Relaxed structures from a DFT study of these cases:
- the reaction O-[C3H9Si]* + HfCl4 → O-HfCl3* + [C3H9Si]Cl at a full inhibitor layer of (dimethylamino)trimethylsilane (bound by SiMe3(NMe2) + H* → SiC3H9* + C2H7N; 3.4 per nm²) on amorphous TiO2 with 4.1 OH per nm²
- the reaction O-H* + HfCl4 → O-HfCl3* + HCl at a full inhibitor layer of (dimethylamino)trimethylsilane (bound by SiMe3(NMe2) + H* → SiC3H9* + C2H7N; 3.4 per nm²), less one molecule per cell, on amorphous TiO2 with 4.1 OH per nm²
- HfCl4 adsorbed on a full inhibitor layer of (dimethylamino)trimethylsilane (bound by SiMe3(NMe2) + H* → SiC3H9* + C2H7N; 3.4 per nm²), less one molecule per cell, on amorphous TiO2 with 4.1 OH per nm²
- the reaction O-[C3H9Si]* + HfCl4 → O-HfCl3* + [C3H9Si]Cl at a full inhibitor layer of (dimethylamino)trimethylsilane (bound by SiMe3(NMe2) + H* → SiC3H9* + C2H7N; 3.4 per nm²), less one molecule per cell, on amorphous TiO2 with 4.1 OH per nm²
- HfCl4 adsorbed on a full inhibitor layer of (dimethylamino)trimethylsilane (bound by SiMe3(NMe2) + H* → SiC3H9* + C2H7N; 3.4 per nm²) on amorphous TiO2 with 4.1 OH per nm²

They can include metastable forms and reference structures, such as a clean host or a free molecule. Learned potentials proposed many of the starting structures, and made any amorphous part.

A slab (C15Cl4H46HfO75Si5Ti36), relaxed in r2SCAN+rVV10 with the first 47 atoms held:
182
Lattice="13 0 0 -6.5 11.2583 0 0 0 30" pbc="T T F"
O 7.145 3.862 6
O -3.152 5.491 6.403
O 4.19 3.112 6.476
O 3.922 0.177 6.751
Ti 8.773 4.061 6.781
O -2.293 8.465 6.923
O 9.6 2.466 7.042
Ti 5.65 3.967 7.069
Ti -2.344 6.75 7.475
Ti 3.905 1.723 7.724
O 5.365 5.664 7.66
Ti -2.189 10.043 7.885
O -0.652 6.258 7.987
Ti 9.406 1.253 8.396
O 8.118 4.448 8.43
O 4.618 8.38 8.356
O 4.009 11.092 8.418
O 5.609 2.754 8.466
O 7.615 0.843 8.588
O 2.293 1.978 8.579
O -0.467 9.516 8.633
O -3.709 9.711 8.83
Ti 5.281 6.845 9.042
O 4.681 0.531 9.054
O -3.212 6.684 9.059
O 7.301 7.459 9.077
O 1.489 4.777 9.332
O 6.505 10.214 9.357
Ti 4.756 9.804 9.48
Ti 6.247 1.338 9.596
Ti 8.244 5.801 9.605
Ti 0.101 5.889 9.558
Ti -5.105 9.102 9.731
O 9.809 2.031 9.945
O 3.756 6.204 9.909
Ti 1.299 1.832 10.098
Ti 0.307 9.35 10.187
O 2.165 9.78 10.227
O -0.526 1.768 10.281
O 6.402 5.481 10.282
O 0.693 7.411 10.531
Ti 2.87 4.807 10.566
O -1.097 5.112 10.661
O 4.293 3.589 10.766
O 5.373 8.192 10.752
O -0.17 11.157 10.923
O 1.778 0.325 10.963
O 6.78 2.584 11.076
Ti 10.978 1.407 11.2
O 8.901 5.042 11.153
O 1.815 3.073 11.342
O -1.379 8.97 11.255
O 4.436 10.676 11.292
Ti 5.805 4.252 11.449
O -4.34 8.804 11.424
Ti -2.456 4.945 11.836
Ti 2.681 10.116 11.955
O 8.867 0.714 12.063
O 10.745 3.063 12.101
O 1.926 5.513 12.088
Ti 1.485 7.284 12.306
Ti 5.067 7.486 12.338
Ti -2.777 8.587 12.338
O 4.638 5.587 12.437
O 3.113 8.076 12.364
O 0.933 9.36 12.437
O -2.441 6.758 12.548
Ti 7.565 1.824 12.636
Ti -0.703 10.481 12.65
Ti 2.124 0.006 12.703
O -2.672 10.665 12.725
O 6.802 6.958 12.953
O 11.839 1.17 13.106
Ti 1.794 3.312 13.193
O 6.258 3.912 13.343
O 6.407 0.706 13.501
O -5.677 10.247 13.505
O 2.028 1.564 13.592
O 5.372 8.84 13.583
O 8.505 2.781 13.838
O -2.276 4.722 13.795
Ti -1.534 2.974 13.892
O 0.187 3.641 13.922
O 0.503 6.926 13.911
O -1.256 9.119 13.906
O 3.44 10.434 13.925
Ti 5.374 10.748 13.873
H 0.223 6.002 14.021
Ti 7.278 8.297 14.029
O -3.829 8.141 14.071
O 3.221 3.928 14.155
Ti 4.735 4.85 14.202
Ti -2.986 6.412 14.425
Ti 7.608 3.972 14.951
O 8.466 5.538 15
O 4.419 6.427 15.039
Ti -0.494 8.309 15.296
O 1.26 8.983 15.402
H 4.462 1.47 15.508
O 10.865 2.427 15.493
O -1.671 6.815 15.53
Ti 2.726 9.96 15.568
H -3.959 11.057 15.626
O 5.761 11.067 15.567
O 6.755 7.98 15.748
O 5.805 4.173 15.773
H 0.91 2.402 16.064
H 6.017 1.108 16.267
Ti 5.081 7.551 16.32
C 5.023 1.529 16.445
O 3.958 8.951 16.432
H -4.48 9.546 16.402
O 8.948 0.26 16.457
O 8.19 3.12 16.456
H 2.74 3.795 16.519
C -4.475 10.632 16.489
Ti 9.548 1.959 16.669
Si 0.35 0.119 16.808
O -1.052 9.143 16.803
C 0.546 1.954 16.99
Si 5.115 3.284 17.047
H 4.522 0.88 17.166
H -0.381 2.451 17.269
C 3.426 4.015 17.335
H -3.86 10.878 17.361
H 3.484 5.097 17.456
H 1.29 2.147 17.766
O 5.094 6.87 17.995
H 1.285 7.62 18.16
O 10.196 2.139 18.335
H 2.998 3.61 18.254
H -0.143 6.576 18.251
H 6.116 9.549 18.309
H -2.275 5.158 18.374
Si -0.784 8.974 18.422
C 6.13 10.64 18.352
H 7.033 2.808 18.54
H 0.972 10.722 18.514
H 5.11 10.99 18.523
C 6.141 3.43 18.595
C 0.321 7.479 18.66
H 6.451 4.463 18.764
H -2.952 7.85 18.84
H 9.04 4.964 18.854
H 5.914 0.121 19.012
H 3.382 9.034 19.015
H -3.073 9.582 19.148
C 0.062 10.502 19.079
C 10.073 4.847 19.196
H -6.263 10.925 19.216
C -2.429 8.708 19.269
H 5.55 3.105 19.455
H -0.107 3.288 19.576
Si 4.802 7.078 19.62
Si 10.412 3.08 19.681
H 0.525 7.295 19.719
Cl 3.074 1.258 19.818
H 2.765 5.672 19.83
C 3.854 8.665 19.929
H -2.767 5.538 20.029
H 7.115 7.866 20.041
H 4.206 4.697 20.138
H 0.34 10.37 20.129
C -0.83 2.868 20.278
C 3.758 5.679 20.285
H -2.299 8.525 20.34
H 4.497 9.46 20.307
H -0.6 1.806 20.405
H 6.972 6.14 20.382
C 6.462 7.102 20.471
H 8.193 2.58 20.666
H 3.064 8.49 20.665
C 9.23 2.488 20.995
H 9.413 1.438 21.234
H -0.69 3.362 21.243
H 3.626 5.832 21.36
H 6.35 7.322 21.536
H 9.343 3.067 21.916
Hf 2.712 0.592 21.991
Cl -5.581 10.411 22.075
Cl -1.904 10.795 22.783
Cl 2.277 2.448 23.276

A slab (C15Cl4H46HfO75Si5Ti36), relaxed in r2SCAN+rVV10 with the first 47 atoms held:
182
Lattice="13 0 0 -6.5 11.2583 0 0 0 30" pbc="T T F"
O 7.145 3.862 6
O -3.152 5.491 6.403
O 4.19 3.112 6.476
O 3.922 0.177 6.751
Ti 8.773 4.061 6.781
O -2.293 8.465 6.923
O 9.6 2.466 7.042
Ti 5.65 3.967 7.069
Ti -2.344 6.75 7.475
Ti 3.905 1.723 7.724
O 5.365 5.664 7.66
Ti -2.189 10.043 7.885
O -0.652 6.258 7.987
Ti 9.406 1.253 8.396
O 8.118 4.448 8.43
O 4.618 8.38 8.356
O 4.009 11.092 8.418
O 5.609 2.754 8.466
O 7.615 0.843 8.588
O 2.293 1.978 8.579
O -0.467 9.516 8.633
O -3.709 9.711 8.83
Ti 5.281 6.845 9.042
O 4.681 0.531 9.054
O -3.212 6.684 9.059
O 7.301 7.459 9.077
O 1.489 4.777 9.332
O 6.505 10.214 9.357
Ti 4.756 9.804 9.48
Ti 6.247 1.338 9.596
Ti 8.244 5.801 9.605
Ti 0.101 5.889 9.558
Ti -5.105 9.102 9.731
O 9.809 2.031 9.945
O 3.756 6.204 9.909
Ti 1.299 1.832 10.098
Ti 0.307 9.35 10.187
O 2.165 9.78 10.227
O -0.526 1.768 10.281
O 6.402 5.481 10.282
O 0.693 7.411 10.531
Ti 2.87 4.807 10.566
O -1.097 5.112 10.661
O 4.293 3.589 10.766
O 5.373 8.192 10.752
O -0.17 11.157 10.923
O 1.778 0.325 10.963
O 6.779 2.585 11.072
Ti 10.979 1.404 11.201
O 8.901 5.042 11.151
O 1.813 3.074 11.341
O -1.38 8.971 11.253
O 4.436 10.673 11.288
Ti 5.804 4.253 11.448
O -4.341 8.811 11.426
Ti -2.456 4.944 11.835
Ti 2.687 10.106 11.957
O 8.876 0.708 12.063
O 10.754 3.063 12.097
O 1.925 5.518 12.084
Ti 1.484 7.284 12.307
Ti 5.069 7.491 12.341
Ti -2.776 8.588 12.339
O 4.635 5.592 12.434
O 3.114 8.079 12.365
O 0.933 9.361 12.437
O -2.442 6.758 12.546
Ti 7.57 1.815 12.624
Ti -0.701 10.482 12.65
O -2.671 10.664 12.726
Ti -4.379 11.255 12.703
O 6.802 6.959 12.958
O 11.836 1.164 13.11
Ti 1.79 3.301 13.194
O 6.247 3.917 13.341
O 6.412 0.704 13.502
O -5.675 10.245 13.52
O 2.028 1.554 13.592
O 5.373 8.844 13.586
O 8.505 2.803 13.797
O -2.272 4.722 13.793
Ti -1.536 2.973 13.891
O 0.187 3.635 13.926
O 0.51 6.929 13.913
O -1.254 9.115 13.901
O 3.44 10.434 13.942
Ti 5.373 10.749 13.894
H 0.231 6.006 14.028
Ti 7.278 8.294 14.039
O -3.829 8.14 14.072
O 3.214 3.926 14.15
Ti 4.725 4.854 14.199
Ti -2.984 6.412 14.425
Ti 7.599 3.974 14.925
O 8.472 5.532 15.001
O 4.406 6.432 15.032
Ti -0.495 8.315 15.298
O 1.258 8.991 15.424
H 4.471 1.435 15.55
O 10.852 2.43 15.488
O -1.668 6.814 15.528
Ti 2.733 9.958 15.59
O 5.762 11.071 15.588
H -3.962 11.074 15.662
O 5.799 4.181 15.765
O 6.752 7.967 15.756
H 0.902 2.428 16.083
H 6.029 1.1 16.315
Ti 5.078 7.534 16.326
O 8.158 3.083 16.414
O 3.966 8.94 16.441
H -4.489 9.56 16.425
O 8.987 0.251 16.501
C 5.037 1.526 16.482
H 2.742 3.763 16.501
C -4.48 10.646 16.521
Ti 9.544 1.969 16.676
Si 0.346 0.138 16.83
O -1.077 9.154 16.79
C 0.534 1.973 17.004
Si 5.119 3.294 17.044
H 4.537 0.902 17.228
H -0.402 2.458 17.274
C 3.418 4 17.32
H 3.453 5.083 17.438
H -3.867 10.88 17.397
H 1.263 2.174 17.791
H -2.616 5.335 17.86
O 5.071 6.833 17.996
H 1.028 7.315 18.041
H 2.992 3.586 18.235
O 10.165 2.27 18.338
H -0.517 6.49 18.283
H 8.742 5.052 18.434
Si -0.822 8.947 18.409
H 6.056 9.608 18.355
C 6.124 10.697 18.391
H 7.077 2.905 18.508
H 1.114 10.507 18.498
C 6.143 3.455 18.591
C 0.098 7.328 18.621
H 5.127 11.103 18.573
C 9.79 5.081 18.743
H 6.373 4.498 18.815
H -3.154 8.192 18.751
H 6.125 0.056 18.98
C 0.185 10.378 19.058
H -0.239 3.917 19.194
H 2.72 8.459 19.197
H -6.24 10.963 19.241
C -2.473 8.867 19.276
H -2.945 9.85 19.32
H 5.583 3.041 19.434
Si 10.331 3.459 19.485
H -3.093 5.895 19.464
Si 4.705 7.049 19.603
H 4.094 9.481 19.604
H 0.365 7.145 19.666
H 2.75 5.523 19.846
C 3.604 8.536 19.832
Cl 3.052 1.378 19.999
C -0.877 3.546 19.999
H 4.263 4.642 20.118
H 6.927 8.034 20.117
H 0.446 10.229 20.11
H -0.504 2.563 20.299
C 3.75 5.589 20.282
H -2.363 8.508 20.303
H 6.909 6.302 20.455
C 6.32 7.22 20.52
H 8.216 2.925 20.662
C 9.268 2.995 20.945
H -0.762 4.221 20.852
H 3.259 8.576 20.87
H 9.57 2.028 21.355
H 3.635 5.734 21.36
H 6.144 7.426 21.579
H 9.351 3.738 21.743
Hf 3.371 1.989 22.202
Cl 5.481 2.86 22.493
Cl 1.766 3.499 22.86
Cl 3.174 0.095 23.489

A slab (C15Cl4H46HfO75Si5Ti36), relaxed in r2SCAN+rVV10 with the first 47 atoms held:
182
Lattice="13 0 0 -6.5 11.2583 0 0 0 30" pbc="T T F"
O 7.145 3.862 6
O -3.152 5.491 6.403
O 4.19 3.112 6.476
O 3.922 0.177 6.751
Ti 8.773 4.061 6.781
O -2.293 8.465 6.923
O 9.6 2.466 7.042
Ti 5.65 3.967 7.069
Ti -2.344 6.75 7.475
Ti 3.905 1.723 7.724
O 5.365 5.664 7.66
Ti -2.189 10.043 7.885
O -0.652 6.258 7.987
Ti 9.406 1.253 8.396
O 8.118 4.448 8.43
O 4.618 8.38 8.356
O 4.009 11.092 8.418
O 5.609 2.754 8.466
O 7.615 0.843 8.588
O 2.293 1.978 8.579
O -0.467 9.516 8.633
O -3.709 9.711 8.83
Ti 5.281 6.845 9.042
O 4.681 0.531 9.054
O -3.212 6.684 9.059
O 7.301 7.459 9.077
O 1.489 4.777 9.332
O 6.505 10.214 9.357
Ti 4.756 9.804 9.48
Ti 6.247 1.338 9.596
Ti 8.244 5.801 9.605
Ti 0.101 5.889 9.558
Ti -5.105 9.102 9.731
O 9.809 2.031 9.945
O 3.756 6.204 9.909
Ti 1.299 1.832 10.098
Ti 0.307 9.35 10.187
O 2.165 9.78 10.227
O -0.526 1.768 10.281
O 6.402 5.481 10.282
O 0.693 7.411 10.531
Ti 2.87 4.807 10.566
O -1.097 5.112 10.661
O 4.293 3.589 10.766
O 5.373 8.192 10.752
O -0.17 11.157 10.923
O 1.778 0.325 10.963
O 6.779 2.585 11.076
Ti 10.979 1.406 11.2
O 8.902 5.04 11.151
O 1.813 3.073 11.343
O -1.377 8.968 11.255
O 4.438 10.674 11.293
O -4.338 8.806 11.422
Ti 5.804 4.253 11.451
Ti -2.456 4.943 11.835
Ti 2.685 10.112 11.955
O 8.872 0.712 12.062
O 10.748 3.063 12.1
O 1.926 5.516 12.086
Ti 1.486 7.285 12.306
Ti 5.071 7.486 12.339
Ti -2.777 8.587 12.338
O 4.639 5.589 12.44
O 3.114 8.078 12.365
O 0.934 9.36 12.438
O -2.442 6.757 12.546
Ti 7.568 1.82 12.633
Ti 2.123 0.002 12.702
Ti -0.702 10.479 12.652
O -2.67 10.665 12.72
O 6.802 6.958 12.956
O 11.841 1.169 13.105
Ti 1.794 3.306 13.196
O 6.258 3.914 13.344
O 6.412 0.703 13.501
O -5.676 10.244 13.507
O 2.028 1.558 13.592
O 5.372 8.839 13.588
O 8.505 2.783 13.831
O -2.275 4.721 13.796
Ti -1.535 2.973 13.894
O 0.187 3.636 13.928
O 0.5 6.921 13.908
O -1.256 9.12 13.907
O 3.443 10.436 13.926
Ti 5.375 10.749 13.874
H 0.216 5.999 14.016
Ti 7.276 8.295 14.038
O -3.831 8.142 14.069
O 3.22 3.925 14.153
Ti 4.734 4.849 14.206
Ti -2.987 6.411 14.423
Ti 7.609 3.972 14.945
O 8.464 5.541 14.996
O 4.416 6.424 15.047
Ti -0.488 8.303 15.292
O 1.265 8.974 15.392
H 4.548 1.424 15.528
O 10.864 2.42 15.493
O -1.671 6.812 15.524
Ti 2.724 9.959 15.565
O 5.762 11.073 15.568
H -3.962 11.195 15.613
O 5.807 4.168 15.773
O 6.754 7.979 15.757
H 0.785 2.461 16.142
H 6.098 1.104 16.315
Ti 5.076 7.55 16.327
H -4.431 9.62 16.294
O 8.939 0.261 16.45
O 3.957 8.953 16.432
C -4.457 10.699 16.449
C 5.094 1.508 16.473
O 8.191 3.12 16.451
H 2.746 3.685 16.518
Ti 9.548 1.957 16.669
Si 0.348 0.121 16.81
O -1.04 9.125 16.807
C 0.482 1.955 17.06
Si 5.137 3.272 17.052
H 4.595 0.859 17.196
C 3.426 3.956 17.324
H -3.845 10.904 17.333
H -0.452 2.398 17.401
H 3.447 5.043 17.408
H 1.249 2.146 17.813
O 5.074 6.865 18.001
H -0.164 6.52 18.205
H 1.268 7.56 18.175
O 10.191 2.121 18.339
H 3.015 3.567 18.257
H 6.2 9.476 18.258
C 6.16 10.565 18.331
Si -0.805 8.912 18.426
H 7.077 2.899 18.548
H 5.123 10.862 18.499
C 6.15 3.466 18.603
C 0.293 7.41 18.649
H 0.959 10.646 18.598
H 6.397 4.514 18.78
H -2.957 7.743 18.805
H 5.892 0.05 19.061
H -2.266 5.084 19.094
H 3.256 8.958 19.056
H -3.128 9.477 19.081
C 0.031 10.424 19.133
H 9.004 4.775 19.242
C -2.465 8.621 19.232
H -6.253 10.855 19.206
H 5.574 3.101 19.458
Si 4.768 7.061 19.625
C 9.975 4.599 19.713
H 0.473 7.197 19.707
Cl 3.038 1.198 19.825
H 2.733 5.645 19.797
Si 10.314 2.771 19.854
H -0.202 2.93 19.855
C 3.819 8.645 19.939
H 4.174 4.677 20.133
H 7.064 7.869 20.089
H 4.478 9.468 20.218
H 0.277 10.275 20.189
C 3.718 5.657 20.27
H -2.359 8.456 20.309
H 6.942 6.135 20.399
H -0.752 1.389 20.532
C -0.956 2.462 20.493
C 6.417 7.088 20.497
H 8.053 2.085 20.618
H 9.972 5.094 20.688
H 3.104 8.494 20.753
H 9.25 0.83 20.946
C 9.078 1.91 20.953
H 3.567 5.81 21.343
H -0.842 2.865 21.503
H 6.287 7.289 21.564
Hf 2.66 0.58 22.012
H 9.158 2.256 21.987
Cl -5.632 10.398 22.133
Cl -1.952 10.791 22.804
Cl 2.245 2.46 23.269

A slab (C15H46O75Si5Ti36), relaxed in r2SCAN+rVV10 with the first 47 atoms held:
177
Lattice="13 0 0 -6.5 11.2583 0 0 0 30" pbc="T T F"
O 7.145 3.862 6
O -3.152 5.491 6.403
O 4.19 3.112 6.476
O 3.922 0.177 6.751
Ti 8.773 4.061 6.781
O -2.293 8.465 6.923
O 9.6 2.466 7.042
Ti 5.65 3.967 7.07
Ti -2.344 6.75 7.475
Ti 3.905 1.723 7.724
O 5.365 5.664 7.66
Ti -2.189 10.043 7.885
O -0.652 6.258 7.987
Ti 9.406 1.253 8.396
O 8.118 4.448 8.43
O 4.618 8.38 8.356
O 4.009 11.092 8.418
O 5.609 2.754 8.466
O 7.615 0.843 8.588
O 2.293 1.978 8.579
O -0.467 9.516 8.633
O -3.709 9.711 8.83
Ti 5.281 6.845 9.042
O 4.681 0.531 9.054
O -3.212 6.684 9.059
O 7.301 7.459 9.077
O 1.489 4.777 9.332
O 6.505 10.214 9.357
Ti 4.756 9.804 9.48
Ti 6.247 1.338 9.596
Ti 8.244 5.801 9.605
Ti 0.101 5.889 9.558
Ti -5.105 9.102 9.731
O 9.809 2.031 9.945
O 3.756 6.204 9.909
Ti 1.299 1.832 10.098
Ti 0.307 9.35 10.187
O 2.165 9.78 10.227
O -0.526 1.768 10.281
O 6.402 5.481 10.282
O 0.693 7.411 10.531
Ti 2.87 4.807 10.566
O -1.097 5.112 10.661
O 4.293 3.589 10.766
O 5.373 8.192 10.752
O -0.17 11.157 10.923
O 1.778 0.325 10.963
O 6.778 2.585 11.073
Ti 10.978 1.403 11.2
O 8.901 5.042 11.152
O 1.815 3.073 11.342
O -1.378 8.97 11.253
O 4.437 10.673 11.29
O -4.341 8.808 11.425
Ti 5.802 4.254 11.451
Ti -2.456 4.944 11.835
Ti 2.686 10.108 11.956
O 8.876 0.708 12.063
O 10.752 3.062 12.097
O 1.926 5.516 12.085
Ti 1.486 7.285 12.306
Ti 5.07 7.486 12.339
Ti -2.776 8.587 12.337
O 4.634 5.588 12.438
O 3.114 8.078 12.365
O 0.934 9.36 12.437
O -2.44 6.758 12.545
Ti 7.569 1.816 12.625
Ti 2.123 0 12.703
Ti -0.702 10.481 12.651
O -2.671 10.664 12.725
O 6.802 6.957 12.953
O 11.838 1.165 13.108
Ti 1.792 3.305 13.195
O 6.246 3.913 13.345
O 6.412 0.704 13.503
O -5.675 10.245 13.513
O 2.029 1.557 13.592
O 5.375 8.841 13.584
O 8.505 2.799 13.802
O -2.272 4.722 13.792
Ti -1.535 2.973 13.889
O 0.187 3.637 13.922
O 0.51 6.927 13.914
O -1.253 9.116 13.9
O 3.443 10.435 13.94
Ti 5.374 10.749 13.886
H 0.228 6.005 14.023
Ti 7.279 8.294 14.032
O -3.828 8.14 14.069
O 3.209 3.927 14.167
Ti 4.724 4.849 14.207
Ti -2.984 6.412 14.423
Ti 7.599 3.974 14.928
O 8.472 5.532 15
O 4.406 6.427 15.035
Ti -0.49 8.313 15.294
O 1.263 8.989 15.419
O 10.857 2.432 15.487
O -1.668 6.815 15.526
H 4.457 1.442 15.552
Ti 2.735 9.96 15.588
H -3.959 11.032 15.636
O 5.768 11.075 15.579
O 6.757 7.966 15.749
O 5.798 4.178 15.775
H 0.977 2.414 16.065
H 6.031 1.097 16.279
Ti 5.081 7.537 16.321
O 8.16 3.087 16.418
O 3.973 8.946 16.436
H -4.501 9.537 16.425
O 8.99 0.253 16.499
C 5.042 1.521 16.474
C -4.477 10.623 16.505
H 2.748 3.795 16.573
Ti 9.547 1.972 16.673
Si 0.36 0.14 16.814
O -1.067 9.154 16.786
C 0.576 1.972 16.978
Si 5.136 3.281 17.057
H 4.559 0.885 17.22
H -0.355 2.478 17.224
C 3.445 3.984 17.386
H -3.855 10.862 17.372
H 3.496 5.06 17.558
H 1.291 2.162 17.782
H -2.635 5.336 17.84
O 5.086 6.845 17.991
H 1.002 7.275 18.036
O 10.175 2.273 18.331
H 3.038 3.529 18.293
H -0.559 6.476 18.259
H 6.015 9.64 18.338
Si -0.816 8.938 18.404
C 6.13 10.723 18.381
H 7.084 2.853 18.538
H 8.737 5.053 18.452
H 1.168 10.435 18.517
C 6.161 3.424 18.606
C 0.069 7.298 18.61
H 5.152 11.169 18.578
C 9.791 5.084 18.738
H -3.167 8.242 18.736
H 6.41 4.464 18.826
H 6.197 0.036 18.959
H -0.226 3.932 19.144
C 0.224 10.342 19.058
H -6.217 10.955 19.227
H 2.642 8.346 19.334
C -2.47 8.896 19.267
H 3.976 9.494 19.348
H -2.917 9.891 19.316
H 5.578 3.032 19.445
Si 10.352 3.466 19.474
H -3.077 5.902 19.452
Si 4.758 7.118 19.601
H 0.325 7.099 19.655
C 3.607 8.572 19.793
H 2.888 5.517 19.922
C -0.85 3.564 19.961
H 6.962 8.201 20.011
H 0.457 10.195 20.116
H -0.468 2.584 20.259
H 4.427 4.73 20.294
H -2.372 8.527 20.291
C 3.874 5.665 20.367
H 7.017 6.476 20.369
C 6.399 7.375 20.45
H 8.26 2.92 20.685
H -0.725 4.244 20.808
C 9.317 2.993 20.949
H 3.426 8.757 20.856
H 9.63 2.025 21.347
H 3.725 5.882 21.43
H 6.262 7.588 21.513
H 9.412 3.731 21.75

A slab (C15H46O75Si5Ti36), relaxed in r2SCAN+rVV10 with the first 47 atoms held:
177
Lattice="13 0 0 -6.5 11.2583 0 0 0 30" pbc="T T F"
O 7.145 3.862 6
O -3.152 5.491 6.403
O 4.19 3.112 6.476
O 3.922 0.177 6.751
Ti 8.773 4.061 6.781
O -2.293 8.465 6.923
O 9.6 2.466 7.042
Ti 5.65 3.967 7.07
Ti -2.344 6.75 7.475
Ti 3.905 1.723 7.724
O 5.365 5.664 7.66
Ti -2.189 10.043 7.885
O -0.652 6.258 7.987
Ti 9.406 1.253 8.396
O 8.118 4.448 8.43
O 4.618 8.38 8.356
O 4.009 11.092 8.418
O 5.609 2.754 8.466
O 7.615 0.843 8.588
O 2.293 1.978 8.579
O -0.467 9.516 8.633
O -3.709 9.711 8.83
Ti 5.281 6.845 9.042
O 4.681 0.531 9.054
O -3.212 6.684 9.059
O 7.301 7.459 9.077
O 1.489 4.777 9.332
O 6.505 10.214 9.357
Ti 4.756 9.804 9.48
Ti 6.247 1.338 9.596
Ti 8.244 5.801 9.605
Ti 0.101 5.889 9.558
Ti -5.105 9.102 9.731
O 9.809 2.031 9.945
O 3.756 6.204 9.909
Ti 1.299 1.832 10.098
Ti 0.307 9.35 10.187
O 2.165 9.78 10.227
O -0.526 1.768 10.281
O 6.402 5.481 10.282
O 0.693 7.411 10.531
Ti 2.87 4.807 10.566
O -1.097 5.112 10.661
O 4.293 3.589 10.766
O 5.373 8.192 10.752
O -0.17 11.157 10.923
O 1.778 0.325 10.963
O 6.779 2.585 11.072
Ti 10.978 1.405 11.201
O 8.901 5.042 11.152
O 1.814 3.072 11.344
O -1.379 8.969 11.252
O 4.438 10.673 11.291
Ti 5.803 4.254 11.449
O -4.34 8.813 11.426
Ti -2.455 4.944 11.836
Ti 2.686 10.111 11.955
O 8.876 0.711 12.06
O 10.753 3.063 12.098
O 1.925 5.517 12.084
Ti 1.486 7.284 12.306
Ti 5.069 7.485 12.338
Ti -2.773 8.587 12.338
O 4.634 5.586 12.437
O 3.114 8.077 12.364
O 0.933 9.361 12.436
O -2.441 6.758 12.546
Ti 7.57 1.82 12.625
Ti -0.699 10.483 12.651
O -2.668 10.667 12.725
Ti -4.377 11.254 12.701
O 6.802 6.955 12.952
O 11.836 1.166 13.11
Ti 1.79 3.296 13.198
O 6.249 3.91 13.342
O 6.416 0.704 13.502
O -5.676 10.242 13.515
O 2.027 1.55 13.595
O 5.372 8.837 13.585
O 8.509 2.8 13.803
O -2.27 4.723 13.793
Ti -1.536 2.972 13.893
O 0.187 3.631 13.93
O 0.514 6.928 13.916
O -1.256 9.116 13.899
O 3.441 10.436 13.933
Ti 5.375 10.746 13.882
H 0.231 6.006 14.027
Ti 7.277 8.29 14.033
O -3.83 8.138 14.072
O 3.21 3.92 14.161
Ti 4.723 4.844 14.204
Ti -2.984 6.412 14.425
Ti 7.599 3.971 14.928
O 8.471 5.53 15.001
O 4.405 6.419 15.037
Ti -0.488 8.315 15.292
O 1.262 9.002 15.407
H 4.443 1.442 15.511
O 10.856 2.436 15.495
O -1.668 6.819 15.527
Ti 2.737 9.964 15.581
O 5.755 11.064 15.577
O 6.754 7.962 15.748
H -3.981 11.029 15.688
O 5.794 4.167 15.769
H 0.937 2.383 16.11
H 6.008 1.08 16.251
Ti 5.079 7.533 16.321
C 5.019 1.507 16.439
O 8.157 3.082 16.416
O 3.962 8.936 16.432
O 9.002 0.253 16.506
H -4.522 9.52 16.45
C -4.507 10.605 16.545
H 2.731 3.78 16.552
Ti 9.549 1.976 16.683
Si 0.321 0.108 16.84
O -1.05 9.155 16.79
C 0.539 1.939 17.023
Si 5.119 3.262 17.039
H 4.525 0.867 17.174
H -0.389 2.448 17.276
C 3.428 3.97 17.365
H -3.897 10.837 17.424
H 3.479 5.046 17.535
H 1.259 2.122 17.824
H -2.492 5.366 17.788
O 5.091 6.847 17.992
H 1.187 7.452 18.098
H -0.32 6.531 18.24
O 10.164 2.294 18.344
H 3.019 3.518 18.272
H 8.838 5.111 18.291
Si -0.755 8.976 18.405
H 6.066 9.567 18.367
C 6.057 10.659 18.376
H 7.054 2.804 18.524
H 1.168 10.552 18.494
H 5.024 10.991 18.494
C 6.142 3.393 18.589
C 9.871 5.132 18.647
C 0.229 7.396 18.625
H -3.084 8.218 18.744
H 6.415 4.429 18.799
H 6.163 0.105 18.917
H 3.354 8.982 18.974
C 0.225 10.432 19.033
H -0.203 3.919 19.179
C -2.396 8.868 19.288
H 6.62 10.987 19.256
H 5.556 3.02 19.434
Si 10.355 3.521 19.448
H -3.035 5.956 19.36
H -2.862 9.853 19.371
Si 4.809 7.07 19.619
H 0.45 7.204 19.679
H 2.821 5.606 19.876
C 3.805 8.626 19.904
C -0.858 3.572 19.981
H 7.087 7.964 20.037
H 0.457 10.309 20.095
H 4.297 4.682 20.188
H -0.512 2.583 20.292
C 3.819 5.652 20.318
H 7.036 6.221 20.304
H -2.28 8.472 20.301
H 4.407 9.442 20.304
C 6.481 7.152 20.445
H 8.223 3.044 20.619
H 2.996 8.425 20.61
H -0.735 4.252 20.829
C 9.266 3.16 20.918
H 9.577 2.242 21.422
H 3.695 5.824 21.392
H 6.379 7.317 21.521
H 9.316 3.976 21.645
